Relaxed point defects in ScAl3N4 (Cm)

Each is one defect in a periodic cell, named by the atoms that it adds and removes. Nearby atoms may have rearranged, and its site needn't be the most stable one. Unless it was free, the lattice is the bulk crystal's, which may come from another functional.

Co in place of one Al atom (Al26CoN36Sc9, atomic moments summing to 3.6 μB), relaxed in r2SCAN:
72
Lattice="0 -9.616 0 8.8604 0 4.8886 -8.485 -4.808 4.9066" pbc="T T T"
N 0.07 -8.005 1.204
N 0.06 -4.808 1.214
N 0.07 -1.61 1.204
Al 1.759 -8.007 2.009
Al 1.751 -4.807 2.026
Al 1.759 -1.607 2.01
Al -1.371 -7.997 2.372
Al -1.385 -4.808 2.382
Al -1.371 -1.618 2.372
N -1.291 -9.615 3.344
N 4.501 -8.014 3.398
N -1.28 -6.406 3.4
N 4.513 -4.809 3.394
N -1.279 -3.21 3.4
N 4.502 -1.605 3.398
N -4.496 -9.615 3.896
N 1.25 -7.964 3.859
N -4.521 -6.407 3.887
N 7.035 -6.416 3.888
N 1.261 -4.806 3.883
N -4.521 -3.208 3.887
N 7.036 -3.2 3.889
N 1.252 -1.649 3.861
N 7.035 0.001 3.881
Al -5.414 -11.214 4.408
Co 0.364 -9.614 4.41
Al -5.415 -8.017 4.408
Al 6.123 -8.014 4.4
Al 0.334 -6.389 4.405
Al -5.43 -4.808 4.405
Al 6.13 -4.808 4.397
Al 0.334 -3.224 4.405
Al 6.124 -1.602 4.399
Sc 3.065 -11.214 4.888
Sc -2.658 -9.617 4.894
Sc 3.065 -8.017 4.887
Sc -2.704 -6.41 4.896
Sc 3.086 -4.808 4.887
Sc -2.704 -3.208 4.896
N -2.637 -11.221 6.116
N 3.149 -9.616 6.115
N -2.636 -8.013 6.116
N 3.136 -6.415 6.104
N -2.642 -4.809 6.118
N 3.136 -3.203 6.104
N -5.79 -11.214 6.338
N -5.79 -8.016 6.338
N 5.768 -8.008 6.33
N -0.017 -6.41 6.34
N -5.796 -4.807 6.341
N 5.759 -4.807 6.328
N -0.017 -3.207 6.341
N 5.768 -1.606 6.329
N -0.011 -9.617 6.421
Al -0.955 -11.223 6.943
Al 4.841 -9.615 6.924
Al -0.955 -8.01 6.943
Al 4.826 -6.412 6.918
Al -0.955 -4.809 6.935
Al 4.826 -3.202 6.919
Al -4.078 -11.217 7.289
Al 1.715 -9.618 7.301
Al -4.078 -8.017 7.289
Al 1.705 -6.412 7.287
Al -4.08 -4.809 7.292
Al 1.705 -3.206 7.287
N 1.825 -11.224 8.304
N 1.825 -8.011 8.303
N 1.808 -4.809 8.298
Sc 0.383 -11.213 9.781
Sc 0.385 -8.019 9.782
Sc 0.375 -4.808 9.79

Co in place of one Al atom (Al26CoN36Sc9, charge +2), relaxed in r2SCAN:
72
Lattice="0 -9.616 0 8.8604 0 4.8886 -8.485 -4.808 4.9066" pbc="T T T"
Sc 0.018 -0.003 0.013
N 0.087 -8.019 1.225
N 0.046 -4.812 1.208
N 0.085 -1.604 1.225
Al 1.727 -4.811 2.03
Al 1.747 -7.97 2.068
Al 1.745 -1.652 2.066
Al -1.373 -8.02 2.391
Al -1.392 -4.811 2.384
Al -1.373 -1.604 2.391
N 4.519 -8.089 3.332
N 4.521 -1.533 3.332
N -1.263 -9.62 3.391
N -1.289 -6.416 3.408
N 4.498 -4.812 3.394
N -1.29 -3.208 3.411
N -4.524 -9.619 3.885
N 1.268 -8.007 3.908
N -4.512 -6.417 3.891
N 7.011 -6.425 3.873
N 1.246 -4.811 3.883
N -4.515 -3.202 3.89
N 7.011 -3.198 3.872
N 1.266 -1.612 3.906
N 7.069 -0.004 3.902
Al -5.441 -11.214 4.398
Al 0.351 -9.617 4.409
Al -5.439 -8.023 4.397
Al 6.181 -8.036 4.42
Al 0.342 -6.408 4.406
Al -5.406 -4.811 4.359
Al 6.12 -4.811 4.404
Al 0.342 -3.214 4.406
Al 6.18 -1.588 4.421
Sc -2.71 -12.811 4.893
Sc 3.081 -11.213 4.906
Sc -2.692 -9.619 4.869
Sc 3.082 -8.024 4.909
Sc -2.706 -6.424 4.894
Sc 3.06 -4.812 4.895
N -2.648 -11.222 6.098
N 3.125 -9.62 6.111
N -2.649 -8.016 6.098
N 3.133 -6.422 6.108
N 3.134 -3.2 6.105
N -2.705 -4.81 6.226
N -5.801 -11.215 6.343
N -0.03 -9.618 6.338
N -5.802 -8.023 6.342
N 5.756 -8.018 6.312
N -0.045 -6.403 6.339
N 5.755 -4.811 6.327
N -0.043 -3.217 6.338
N 5.755 -1.603 6.314
N -5.734 -4.81 6.392
Al -0.962 -11.215 6.927
Al 4.822 -9.617 6.924
Al -0.962 -8.022 6.927
Al 4.83 -6.411 6.916
Al 4.83 -3.21 6.916
Al -0.899 -4.81 6.988
Al -4.094 -11.186 7.234
Al -4.095 -8.052 7.234
Al 1.682 -9.62 7.29
Al 1.697 -6.422 7.288
Co -4.074 -4.811 7.292
Al 1.698 -3.202 7.288
N 1.796 -11.223 8.298
N 1.796 -8.017 8.297
N 1.811 -4.812 8.307
Sc 0.369 -11.223 9.787
Sc 0.369 -8.016 9.788

Co in place of one Al atom (Al26CoN36Sc9, charge +4), loosely relaxed in r2SCAN:
72
Lattice="0 -9.616 0 8.8604 0 4.8886 -8.485 -4.808 4.9066" pbc="T T T"
Sc 0.004 -9.617 0.093
N 0.053 -7.991 1.242
N 0.052 -1.626 1.243
N 0.049 -4.81 1.261
Al 1.685 -7.878 2.088
Al 1.741 -4.807 2.06
Al 1.685 -1.738 2.087
Al -1.403 -4.81 2.428
Al -1.386 -8.003 2.457
Al -1.385 -1.617 2.456
N -1.225 -9.618 3.407
N 4.718 -7.983 3.373
N 4.521 -4.807 3.39
N 4.717 -1.627 3.372
N -1.346 -6.402 3.503
N -1.349 -3.22 3.503
N -4.498 -9.615 3.888
N 1.3 -7.999 3.909
N -4.535 -6.405 3.861
N 1.246 -4.808 3.907
N -4.536 -3.211 3.863
N 1.3 -1.618 3.908
Al -5.49 -4.809 4.138
Al -5.416 -11.201 4.393
Al 0.383 -9.617 4.418
Al -5.418 -8.031 4.393
Al 0.336 -6.404 4.42
Al 6.138 -4.807 4.413
Al 0.335 -3.213 4.42
Al 6.262 -7.964 4.51
Al 6.259 -1.651 4.509
Sc -8.455 -11.184 4.904
Sc -2.665 -9.616 4.857
Sc -8.457 -8.049 4.904
Sc 3.163 -8.021 4.861
Sc 3.079 -4.809 4.895
Sc 3.164 -1.6 4.86
Sc -2.777 -6.336 4.994
Sc -2.778 -3.28 4.998
N -2.645 -11.256 6.067
N 3.155 -9.619 6.073
N -2.646 -7.975 6.065
N 3.172 -6.443 6.088
N 3.172 -3.178 6.09
N -5.802 -4.813 6.177
N -5.787 -11.219 6.348
N -0.021 -9.616 6.33
N -5.787 -8.012 6.348
N 5.796 -8.021 6.35
N -0.023 -6.432 6.335
N -4.47 -4.807 6.26
N 5.771 -4.809 6.328
N -0.023 -3.184 6.334
N 5.795 -1.597 6.352
Al -0.952 -11.202 6.918
Al 4.838 -9.616 6.931
Al -0.952 -8.03 6.916
Al 4.869 -6.42 6.909
Al 4.869 -3.197 6.91
Al 1.738 -12.714 7.234
Al -4.075 -11.165 7.238
Al -4.075 -8.062 7.238
Al 1.738 -6.521 7.233
Al -0.335 -4.808 7.199
Al 1.709 -9.617 7.26
Co -3.441 -4.802 7.611
N 1.619 -4.809 8.165
N 1.824 -11.196 8.299
N 1.823 -8.038 8.299
N -1.423 -11.2 8.78
N -1.423 -8.03 8.777
N -1.454 -4.809 8.754

Co in place of one Al atom (Al26CoN36Sc9, charge -2, atomic moments summing to 2 μB), loosely relaxed in r2SCAN:
72
Lattice="0 -9.616 0 8.8604 0 4.8886 -8.485 -4.808 4.9066" pbc="T T T"
N 0.019 -7.977 1.223
N 0.057 -4.812 1.241
N 0.019 -1.649 1.224
Al 1.738 -8.034 2.017
Al 1.752 -4.811 2.039
Al 1.739 -1.588 2.017
Al -1.389 -8.003 2.41
Al -1.394 -4.812 2.406
Al -1.389 -1.62 2.41
Co 4.233 -9.617 2.575
N -1.271 -9.619 3.402
N -1.292 -6.404 3.424
N 4.531 -4.812 3.38
N -1.293 -3.22 3.425
N 4.574 -7.852 3.47
N 4.574 -1.772 3.472
N -4.528 -9.618 3.897
N 7.102 -9.619 3.927
N 1.222 -8.006 3.868
N -4.535 -6.409 3.875
N 1.264 -4.81 3.894
N -4.536 -3.212 3.875
N 1.221 -1.614 3.868
Al -5.432 -11.228 4.404
Al 0.35 -9.618 4.39
Al -5.43 -8.008 4.404
Al 6.165 -8.01 4.408
Al 0.34 -6.411 4.406
Al -5.466 -4.811 4.374
Al 6.142 -4.811 4.383
Al 0.339 -3.21 4.406
Al 6.165 -1.612 4.408
Sc 3.098 -11.168 4.813
Sc 3.099 -8.065 4.814
Sc -8.466 -11.211 4.909
Sc -2.699 -9.62 4.884
Sc -8.466 -8.029 4.908
Sc -2.724 -6.383 4.941
Sc 3.112 -4.81 4.881
Sc -2.726 -3.241 4.942
Sc -8.376 -4.813 4.957
N -2.627 -11.205 6.106
N 3.147 -9.618 6.133
N -2.627 -8.034 6.106
N 3.135 -6.432 6.081
N -2.609 -4.812 6.133
N 3.135 -3.189 6.08
N -6.058 -4.811 6.169
N -5.801 -11.219 6.336
N -0.004 -9.618 6.332
N -5.801 -8.019 6.337
N -0.017 -6.424 6.335
N 5.756 -4.81 6.32
N -0.017 -3.197 6.336
N 5.775 -8.017 6.357
N 5.774 -1.602 6.357
Al -0.949 -11.217 6.928
Al 4.825 -9.618 6.92
Al -0.948 -8.019 6.929
Al 4.811 -6.426 6.906
Al 4.81 -3.194 6.907
Al -0.959 -4.811 6.962
Al -4.066 -11.205 7.288
Al 1.715 -9.619 7.278
Al -4.066 -8.035 7.288
Al 1.704 -6.423 7.252
Al 1.704 -3.2 7.252
N 1.794 -4.811 8.224
N 1.813 -11.224 8.294
N 1.814 -8.014 8.294
N -1.402 -11.201 8.787
N -1.402 -8.036 8.788

Co in place of one Al atom (Al26CoN36Sc9, charge -4, atomic moments summing to 1.8 μB), loosely relaxed in r2SCAN:
72
Lattice="0 -9.616 0 8.8604 0 4.8886 -8.485 -4.808 4.9066" pbc="T T T"
N 0.008 -7.944 1.214
N 0.023 -1.671 1.221
N 0.051 -4.812 1.333
Al 1.729 -8.027 2.007
Al 1.751 -1.571 2.019
Al 1.744 -4.808 2.057
Al -1.383 -7.99 2.399
Al -1.406 -4.812 2.432
Al -1.373 -1.631 2.405
Co 4.055 -9.663 2.654
N -1.273 -9.615 3.384
N 4.539 -4.812 3.36
N 4.59 -7.848 3.467
N -1.321 -6.405 3.452
N -1.32 -3.22 3.453
N 4.606 -1.794 3.488
N -4.516 -9.617 3.911
N 7.131 -9.618 3.944
N 1.186 -7.988 3.864
N -4.519 -6.396 3.863
N 1.263 -4.81 3.924
N -4.517 -3.22 3.864
N 1.177 -1.63 3.871
Al -5.47 -4.806 4.335
Al -5.416 -11.243 4.406
Al 0.345 -9.616 4.38
Al -5.415 -7.992 4.405
Al 6.172 -8.022 4.397
Al 0.321 -6.406 4.415
Al 6.153 -4.809 4.362
Al 0.32 -3.215 4.416
Al 6.183 -1.602 4.41
Sc 3.079 -11.131 4.78
Sc 3.086 -8.112 4.778
Sc -2.68 -9.62 4.878
Sc 3.128 -4.811 4.869
Sc -2.745 -6.369 4.985
Sc -8.318 -4.809 4.986
Sc -2.742 -3.257 4.984
N -2.625 -11.197 6.104
N -2.622 -8.044 6.107
N 3.153 -6.434 6.051
N -6.137 -4.793 6.077
N 3.155 -3.193 6.056
N 3.11 -9.622 6.177
N -2.571 -4.814 6.156
N -5.792 -11.209 6.341
N -0.022 -9.618 6.312
N -5.789 -8.023 6.34
N -0.006 -6.431 6.343
N 5.761 -4.81 6.31
N -0.008 -3.192 6.345
N 5.772 -8.022 6.356
N 5.779 -1.597 6.363
Al -0.949 -11.212 6.93
Al 4.802 -9.619 6.922
Al -0.947 -8.025 6.934
Al 4.813 -6.431 6.893
Al 4.816 -3.188 6.895
Al -0.941 -4.812 6.985
Al 1.73 -6.415 7.228
Al 1.728 -3.209 7.229
Al -4.058 -11.219 7.292
Al -4.057 -8.02 7.292
Al 1.667 -9.62 7.371
N 1.8 -4.812 8.182
N 1.872 -11.292 8.281
N 1.874 -7.949 8.279
N -1.425 -11.216 8.775
N -1.414 -8.022 8.782
Sc 0.408 -11.124 9.741
Sc 0.418 -8.109 9.747

Co in place of one Al atom (Al26CoN36Sc9, charge -3, atomic moments summing to 1.3 μB), loosely relaxed in r2SCAN:
72
Lattice="0 -9.616 0 8.8604 0 4.8886 -8.485 -4.808 4.9066" pbc="T T T"
Sc 0.027 -6.405 0.016
Sc 0.028 -3.22 0.015
N 0.023 -7.968 1.242
N 0.023 -1.659 1.242
N 0.052 -4.813 1.257
Al 1.765 -8.058 2.034
Al 1.753 -4.812 2.046
Al 1.766 -1.566 2.034
Al -1.387 -7.999 2.42
Al -1.41 -4.813 2.416
Al -1.386 -1.625 2.421
Co 4.062 -9.621 2.605
N -1.271 -9.619 3.406
N -1.319 -6.399 3.439
N 4.533 -4.811 3.378
N -1.318 -3.227 3.439
N 4.616 -7.853 3.457
N 4.615 -1.77 3.459
N -4.527 -9.618 3.902
N 1.185 -7.99 3.875
N -4.539 -6.414 3.859
N 1.254 -4.811 3.898
N -4.54 -3.206 3.859
N 1.184 -1.63 3.874
N 7.14 -0.002 3.945
Al -5.469 -4.81 4.322
Al -5.432 -11.23 4.407
Al 0.353 -9.618 4.392
Al -5.431 -8.007 4.406
Al 6.185 -8.02 4.402
Al 0.318 -6.406 4.414
Al 6.146 -4.81 4.379
Al 0.318 -3.215 4.413
Al 6.185 -1.601 4.404
Sc 3.096 -11.123 4.761
Sc 3.098 -8.113 4.76
Sc -2.696 -9.619 4.883
Sc 3.111 -4.81 4.883
Sc -2.749 -12.867 4.979
Sc -2.749 -6.37 4.979
Sc -8.315 -4.813 4.984
N -2.616 -11.194 6.11
N 3.152 -9.618 6.147
N -2.616 -8.043 6.11
N 3.138 -6.448 6.058
N -6.133 -4.812 6.064
N 3.139 -3.174 6.058
N -2.581 -4.81 6.151
N -5.8 -11.22 6.341
N 0.005 -9.618 6.338
N -5.799 -8.019 6.341
N -0.013 -6.429 6.342
N 5.75 -4.811 6.314
N -0.013 -3.192 6.341
N 5.783 -8.02 6.357
N 5.783 -1.6 6.358
Al -0.941 -11.214 6.932
Al 4.828 -9.618 6.919
Al -0.942 -8.022 6.932
Al 4.806 -6.436 6.893
Al 4.806 -3.185 6.893
Al -0.947 -4.81 6.98
Al 1.713 -6.43 7.233
Al 1.712 -3.193 7.232
Al -4.055 -11.215 7.291
Al 1.722 -9.619 7.281
Al -4.055 -8.023 7.291
N 1.79 -4.811 8.183
N 1.815 -11.226 8.297
N 1.815 -8.012 8.297
N -1.386 -11.195 8.792
N -1.386 -8.04 8.793

Co in place of one Al atom (Al26CoN36Sc9, charge -1, atomic moments summing to 2.8 μB), loosely relaxed in r2SCAN:
72
Lattice="0 -9.616 0 8.8604 0 4.8886 -8.485 -4.808 4.9066" pbc="T T T"
N 0.065 -8.002 1.199
N 0.062 -4.808 1.209
N 0.064 -1.613 1.199
Al 1.753 -7.996 2.022
Al 1.753 -4.807 2.022
Al 1.752 -1.618 2.022
Al -1.376 -8.01 2.377
Al -1.377 -4.808 2.386
Al -1.377 -1.606 2.377
N -1.356 -9.616 3.319
N 4.506 -8.017 3.393
N -1.276 -6.407 3.397
N 4.511 -4.808 3.394
N -1.276 -3.209 3.397
N 4.506 -1.601 3.392
N 1.31 -7.908 3.843
N 1.31 -1.704 3.843
N -4.496 -9.616 3.899
N -4.513 -6.405 3.889
N 7.025 -6.42 3.9
N 1.255 -4.806 3.875
N -4.513 -3.21 3.889
N 7.026 -3.195 3.9
Al -5.411 -11.213 4.405
Co 0.349 -9.615 4.415
Al -5.411 -8.019 4.405
Al 6.118 -8.017 4.401
Al 0.354 -6.403 4.392
Al -5.428 -4.808 4.408
Al 6.127 -4.808 4.4
Al 0.354 -3.21 4.392
Al 6.118 -1.599 4.4
Sc 3.059 -11.216 4.887
Sc -2.645 -9.617 4.893
Sc 3.058 -8.016 4.886
Sc -2.692 -6.413 4.897
Sc -8.481 -4.808 4.906
Sc 3.071 -4.809 4.879
Sc -2.692 -3.205 4.897
N -2.638 -11.227 6.12
N 3.142 -9.616 6.13
N -2.637 -8.007 6.12
N 3.14 -6.404 6.109
N -2.643 -4.809 6.117
N 3.139 -3.214 6.109
N -5.785 -11.208 6.326
N -5.785 -8.022 6.325
N 5.758 -8.003 6.321
N -0.017 -6.409 6.341
N -5.802 -4.808 6.336
N 5.765 -4.807 6.332
N -0.018 -3.207 6.341
N 5.757 -1.612 6.32
N -0.042 -9.616 6.493
Al 4.843 -9.615 6.929
Al 4.826 -6.411 6.917
Al -0.953 -4.808 6.933
Al 4.826 -3.204 6.917
Al -0.955 -11.216 6.952
Al -0.954 -8.016 6.952
Al -4.081 -11.22 7.288
Al 1.692 -9.618 7.295
Al -4.081 -8.013 7.287
Al 1.706 -6.412 7.284
Al -4.088 -4.809 7.288
Al 1.705 -3.206 7.283
N 1.829 -11.23 8.306
N 1.828 -8.005 8.306
N 1.81 -4.809 8.298
N -1.447 -4.808 8.789
Sc 0.381 -11.215 9.778
Sc 0.382 -8.016 9.779

Co in place of one Al atom (Al26CoN36Sc9, charge +1, atomic moments summing to 4.4 μB), loosely relaxed in r2SCAN:
72
Lattice="0 -9.616 0 8.8604 0 4.8886 -8.485 -4.808 4.9066" pbc="T T T"
N 0.068 -8.012 1.214
N 0.057 -4.808 1.216
N 0.069 -1.605 1.214
Al 1.769 -8.014 1.982
Al 1.748 -4.807 2.025
Al 1.769 -1.601 1.983
Al -1.373 -7.98 2.371
Al -1.386 -4.809 2.383
Al -1.373 -1.636 2.371
N -1.236 -9.616 3.371
N 4.5 -8.012 3.401
N -1.271 -6.407 3.41
N 4.512 -4.809 3.396
N -1.271 -3.209 3.408
N 4.499 -1.606 3.401
N -4.491 -9.615 3.895
N 1.236 -8.008 3.859
N -4.525 -6.411 3.885
N 7.04 -6.413 3.884
N 1.265 -4.806 3.887
N -4.526 -3.204 3.885
N 7.04 -3.202 3.884
N 1.236 -1.606 3.86
N 7.032 0.001 3.88
Al -5.418 -11.212 4.405
Co 0.379 -9.614 4.407
Al -5.419 -8.019 4.405
Al 6.126 -8.014 4.399
Al 0.33 -6.379 4.42
Al -5.429 -4.808 4.398
Al 6.13 -4.808 4.397
Al 0.329 -3.234 4.42
Al 6.127 -1.602 4.4
Sc 3.079 -11.215 4.894
Sc -2.664 -9.616 4.907
Sc 3.08 -8.016 4.893
Sc -2.712 -6.406 4.897
Sc 3.095 -4.808 4.893
Sc -2.712 -3.21 4.897
N -2.644 -11.219 6.115
N 3.15 -9.616 6.11
N -2.644 -8.015 6.115
N 3.136 -6.42 6.102
N -2.641 -4.808 6.118
N 3.136 -3.196 6.103
N -5.796 -11.215 6.34
N -5.796 -8.016 6.34
N 5.774 -8.012 6.337
N -0.014 -6.411 6.339
N -5.79 -4.807 6.338
N 5.759 -4.807 6.331
N -0.014 -3.206 6.34
N 5.774 -1.602 6.337
N -0.031 -9.618 6.357
Al -0.967 -11.244 6.943
Al 4.839 -9.615 6.924
Al -0.966 -7.989 6.942
Al 4.826 -6.411 6.921
Al -0.955 -4.809 6.936
Al 4.826 -3.203 6.921
Al -4.083 -11.214 7.293
Al 1.724 -9.617 7.297
Al -4.083 -8.02 7.292
Al 1.706 -6.411 7.29
Al -4.075 -4.809 7.295
Al 1.706 -3.207 7.289
N 1.814 -11.216 8.295
N 1.815 -8.018 8.295
N 1.805 -4.809 8.299
Sc 0.384 -11.213 9.786
Sc 0.383 -8.019 9.786
Sc 0.369 -4.808 9.786

Co in place of one Al atom (Al26CoN36Sc9, charge +3, atomic moments summing to 0.9 μB), loosely relaxed in r2SCAN:
72
Lattice="0 -9.616 0 8.8604 0 4.8886 -8.485 -4.808 4.9066" pbc="T T T"
Sc 0.024 -0.004 0.014
N 0.088 -8.02 1.226
N 0.045 -4.811 1.202
N 0.085 -1.607 1.227
Al 1.72 -4.81 2.036
Al 1.734 -7.952 2.081
Al 1.731 -1.671 2.08
Al -1.374 -8.024 2.392
Al -1.391 -4.813 2.381
Al -1.376 -1.602 2.393
N 4.522 -8.105 3.297
N 4.529 -1.517 3.298
N -1.258 -9.621 3.391
N -1.287 -6.42 3.406
N 4.494 -4.811 3.395
N -1.289 -3.208 3.408
N -4.522 -9.619 3.897
N 7.069 -9.618 3.908
N 1.284 -8.009 3.919
N -4.51 -6.414 3.889
N 7.001 -6.426 3.872
N 1.241 -4.811 3.884
N -4.513 -3.204 3.885
N 7.002 -3.195 3.87
N 1.281 -1.613 3.916
Al -5.405 -4.81 4.337
Al -5.44 -11.218 4.395
Al 0.358 -9.618 4.414
Al -5.435 -8.019 4.395
Al 6.202 -8.035 4.441
Al 0.345 -6.41 4.409
Al 6.113 -4.811 4.411
Al 0.342 -3.213 4.41
Al 6.201 -1.586 4.44
Sc -2.71 -12.812 4.881
Sc 3.101 -11.211 4.913
Sc -2.685 -9.619 4.87
Sc 3.105 -8.023 4.918
Sc -2.703 -6.421 4.884
Sc 3.052 -4.81 4.895
N -2.65 -11.231 6.099
N 3.12 -9.619 6.118
N -2.649 -8.009 6.095
N 3.13 -6.424 6.11
N 3.13 -3.195 6.104
N -2.711 -4.81 6.247
N -5.806 -11.215 6.342
N -0.039 -9.619 6.339
N -5.803 -8.022 6.342
N 5.744 -8.023 6.311
N -0.049 -6.401 6.339
N 5.751 -4.809 6.33
N -0.048 -3.22 6.339
N 5.748 -1.598 6.313
N -5.726 -4.808 6.393
Al -0.962 -11.22 6.926
Al 4.82 -9.619 6.942
Al -0.964 -8.018 6.924
Al 4.831 -6.409 6.916
Al 4.829 -3.208 6.911
Al -0.885 -4.811 6.999
Al -4.101 -11.168 7.219
Al -4.097 -8.069 7.219
Al 1.669 -9.622 7.288
Al 1.691 -6.423 7.286
Co -4.092 -4.811 7.285
Al 1.694 -3.2 7.286
N 1.797 -11.222 8.293
N 1.798 -8.019 8.293
N 1.808 -4.812 8.302
Sc 0.372 -11.224 9.784
Sc 0.371 -8.017 9.784

C in place of one N atom (Al27CN35Sc9, charge +3), loosely relaxed in r2SCAN:
72
Lattice="0 -9.616 0 8.8604 0 4.8886 -8.485 -4.808 4.9066" pbc="T T T"
N 0.042 -8.023 1.216
N 0.033 -1.605 1.219
N 0.075 -4.811 1.266
N 2.554 -9.646 1.621
Al 1.619 -7.809 2.122
Al 1.769 -4.806 2.058
Al 1.617 -1.799 2.123
Al -1.381 -8.019 2.449
Al -1.383 -4.81 2.425
Al -1.385 -1.617 2.459
N -1.252 -9.621 3.426
N 4.623 -7.995 3.416
N 4.542 -4.813 3.383
N 4.624 -1.632 3.424
N -1.312 -6.411 3.48
N -1.338 -3.229 3.501
N -4.497 -3.161 3.809
N -4.489 -9.603 3.894
N 1.264 -8 3.923
N -4.474 -6.408 3.855
Al -5.362 -4.789 3.889
N 1.264 -4.809 3.909
N 1.244 -1.625 3.922
Al -5.41 -11.191 4.387
Al 0.351 -9.618 4.432
Al -5.403 -8.016 4.398
Al 0.347 -6.399 4.43
Al 6.165 -4.809 4.392
Al 0.331 -3.223 4.437
Al 6.197 -7.91 4.481
Al 6.198 -1.712 4.486
Sc -8.444 -11.19 4.903
Sc -2.675 -9.627 4.904
Sc 8.821 -9.622 4.883
Sc -8.44 -8.048 4.905
Sc 3.131 -8.015 4.877
Sc 3.108 -4.808 4.891
Sc 3.116 -1.597 4.867
Sc -2.694 -6.325 5.008
Sc -2.764 -3.326 5.019
C -4.837 -4.723 6.015
N -2.628 -11.288 6.093
N 3.165 -9.617 6.09
N -2.625 -7.969 6.096
N 3.184 -6.417 6.118
N 3.18 -3.196 6.103
N -0.012 -9.618 6.342
N 5.814 -8.021 6.343
N 0.007 -6.433 6.339
N 5.789 -4.806 6.321
N 0.018 -3.184 6.349
N 5.817 -1.589 6.345
N -5.784 -11.225 6.35
N -5.784 -8.004 6.355
Al -0.931 -11.214 6.93
Al 4.85 -9.614 6.926
Al -0.931 -8.029 6.934
Al 4.9 -6.436 6.887
Al -0.717 -4.805 6.933
Al 4.898 -3.168 6.869
Al 1.724 -12.753 7.254
Al -4.053 -11.219 7.294
Al 1.723 -9.612 7.272
Al -4.053 -8.018 7.296
Al 1.72 -6.47 7.255
Al -3.265 -4.817 7.684
N 1.745 -4.805 8.241
N 1.832 -11.199 8.3
N 1.84 -8.02 8.3
N -1.523 -4.81 8.707
N -1.39 -11.195 8.786
N -1.385 -8.04 8.788

C in place of one N atom (Al27CN35Sc9, charge +2, atomic moments summing to 0.6 μB), loosely relaxed in r2SCAN:
72
Lattice="0 -9.616 0 8.8604 0 4.8886 -8.485 -4.808 4.9066" pbc="T T T"
N 0.017 -8.063 1.158
N 0.037 -4.815 1.237
N 0.018 -1.569 1.159
Al 1.715 -8.027 1.984
Al 1.739 -4.814 2.021
Al 1.715 -1.602 1.985
Al -1.391 -8.021 2.397
Al -1.4 -4.815 2.403
Al -1.39 -1.609 2.397
Al 4.212 -9.623 2.534
N -1.291 -9.623 3.393
N 4.402 -7.969 3.424
N 4.52 -4.815 3.372
N 4.404 -1.663 3.424
N -1.329 -6.417 3.455
N -1.329 -3.214 3.456
N 1.233 -8.031 3.823
N 1.23 -1.597 3.823
N -4.488 -9.623 3.88
N -4.481 -6.384 3.943
N 1.265 -4.814 3.881
N -4.483 -3.243 3.943
Al 0.363 -6.439 4.339
Al 0.364 -3.191 4.34
Al -5.401 -11.219 4.417
Al 0.334 -9.621 4.368
Al -5.398 -8.026 4.415
Al 6.02 -7.905 4.355
Al -5.481 -4.814 4.408
Al 6.143 -4.815 4.377
Al 6.022 -1.724 4.357
Sc 8.636 -9.623 4.815
Sc -8.469 -11.216 4.902
Sc 3.002 -11.247 4.924
Sc -2.685 -9.622 4.891
Sc -8.47 -8.031 4.902
Sc 3.004 -7.996 4.925
Sc 3.109 -4.814 4.9
Sc -2.666 -6.322 5.046
Sc -2.669 -3.307 5.045
N -2.642 -11.272 6.107
N 3.138 -9.623 6.102
N -2.641 -7.974 6.108
N 3.197 -6.401 6.144
N 3.199 -3.226 6.143
N -5.826 -11.224 6.323
N -0.009 -9.622 6.318
N -5.827 -8.02 6.32
N 5.788 -8.03 6.283
N 0.118 -6.503 6.272
N -5.806 -4.815 6.327
N 5.789 -4.814 6.315
N 0.119 -3.127 6.273
N 5.789 -1.597 6.285
Al -0.392 -4.815 6.818
Al -0.921 -11.215 6.906
Al 4.834 -9.621 6.9
Al -0.921 -8.03 6.908
Al 4.88 -6.406 6.949
C -2.342 -4.816 6.919
Al 4.88 -3.221 6.95
Al 1.782 -12.769 7.299
Al -4.13 -11.21 7.271
Al 1.715 -9.623 7.292
Al -4.132 -8.037 7.269
Al 1.78 -6.477 7.3
N 1.837 -11.211 8.314
N 1.838 -8.036 8.314
N -1.694 -4.812 8.283
N 1.668 -4.815 8.277
N -1.429 -11.23 8.752
N -1.43 -8.014 8.752
